Na3VTe4 (P-43m)

This crystal was derived from Ag3VTe4 (P-43m; itself a constructed crystal) by replacing Ag by Na.

How was it computed?
Structure relaxed by HSE06 in our DFT code. Relaxed separately: r2SCAN (our DFT code), r2SCAN+SOC (our DFT code) and the machine-learned potential PET-OMAD-S.

Computing times, on virtual CPUs of a shared AMD EPYC server
Method | k-points | One run
HSE06 (our DFT code) | 4×4×4 | 2.1 min on 4 CPUs
r2SCAN (our DFT code) | 4×4×4 | 67 s on 1 CPU
r2SCAN+SOC (our DFT code) | 4×4×4 | 83 s on 2 CPUs
TASK (VASP) | 4×4×4 | not given
B1WC (VASP) | 2×2×2 | not given
PET-OMAD-S | n/a | under 1 s on 1 CPU
One run is the wall time to compute the 8-atom cell from scratch, at fixed geometry with those k-points, plus any analysis of its bands, orbitals and charges, which differs between methods.

Where are the atoms?
The crystal is cubic (P-43m). Its primitive cell in POSCAR format:
Na3VTe4
1.0
7.5719 0 0
0 7.5719 0
0 0 7.5719
V Na Te
1 3 4
Direct
0.5 0.5 0.5
0 0.5 0.5
0.5 0 0.5
0.5 0.5 0
0.3093 0.3093 0.3093
0.3093 0.6907 0.6907
0.6907 0.6907 0.3093
0.6907 0.3093 0.6907

Na has 4 Te at 3.11 Å; V has 4 Te at 2.50 Å.

What does the calculation predict?
Property | Method and value
Band gap (eV) | HSE06 gives 2.00, r2SCAN gives 1.27, r2SCAN+SOC gives 1.20
Formation energy (eV/atom) | HSE06 gives −0.663, r2SCAN gives −0.685, r2SCAN+SOC gives −0.680, PET-OMAD-S gives −0.449
Volume per atom (Å³) | HSE06 gives 54.26, r2SCAN gives 53.56, r2SCAN+SOC gives 53.51, PET-OMAD-S gives 52.75
Bulk modulus (GPa) | PET-OMAD-S gives 6
Harmonic-mean electron mass (m_e) | HSE06 gives 2.802, r2SCAN gives 2.737, r2SCAN+SOC gives 2.720
Harmonic-mean hole mass (m_e) | HSE06 gives 2.26, r2SCAN gives 2.32

In HSE06 the gap is indirect. TASK in the program VASP disagrees on the harmonic-mean hole mass, giving 3.08 m_e. mBJ in the program VASP has no result, as it failed a test of convergence.

What is known of its stability?
At 0 K, PBEsol in our DFT code finds no imaginary vibration at the zone centre.